Relaxed surfaces of Zn2SnSiN4 (Pmn21)

Miller indices refer to the conventional cell with roughly a = 6.4 Å, b = 5.7 Å, c = 5.3 Å. A slab's termination, or an adsorbate's site, needn't be the most stable one. Unless it was free, the lattice is the bulk crystal's, which may come from another functional.

A (010) slab (24 N, 6 Si, 6 Sn and 12 Zn atoms), relaxed in r2SCAN with the first 24 atoms held:
48
Lattice="5.256 0 0 0 6.3481 0 0 0 29.2893" pbc="T T F"
N 3.218 1.748 10.835
N 3.218 4.6 10.835
Zn 0.002 1.578 10.903
Zn 0.002 4.77 10.903
N 0.59 1.426 12.831
Zn 2.63 1.596 12.763
Zn 2.63 4.752 12.763
N 0.59 4.922 12.831
N 3.507 0 13.652
Si 5.251 0 13.67
Sn 0.001 3.174 13.784
N 3.19 3.174 13.954
N 0.562 0 15.335
Sn 2.629 0 15.505
N 0.879 3.174 15.637
Si 2.623 3.174 15.619
Zn 0.002 1.578 16.526
N 3.218 1.748 16.458
N 3.218 4.6 16.458
Zn 0.002 4.77 16.526
Zn 2.63 1.596 18.387
Zn 2.63 4.752 18.387
N 0.59 1.426 18.455
N 0.59 4.922 18.455
N 0.586 1.432 7.223
N 0.586 4.916 7.223
Zn 2.487 1.55 7.4
Zn 2.487 4.798 7.4
Si 0.014 0 8.009
N 3.505 0 8.031
Sn 0.001 3.174 8.099
N 3.188 3.174 8.323
N 0.541 0 9.731
Sn 2.605 0 9.931
N 0.865 3.174 10.008
Si 2.598 3.174 10.011
N 3.493 0 19.281
Si 5.226 0 19.278
Sn 5.233 3.174 19.358
N 3.169 3.174 19.558
N 0.56 0 20.966
Sn 2.629 0 21.19
N 0.877 3.174 21.258
Si 2.642 3.174 21.281
Zn 5.115 1.624 21.889
Zn 5.115 4.724 21.889
N 3.214 1.742 22.066
N 3.214 4.606 22.066
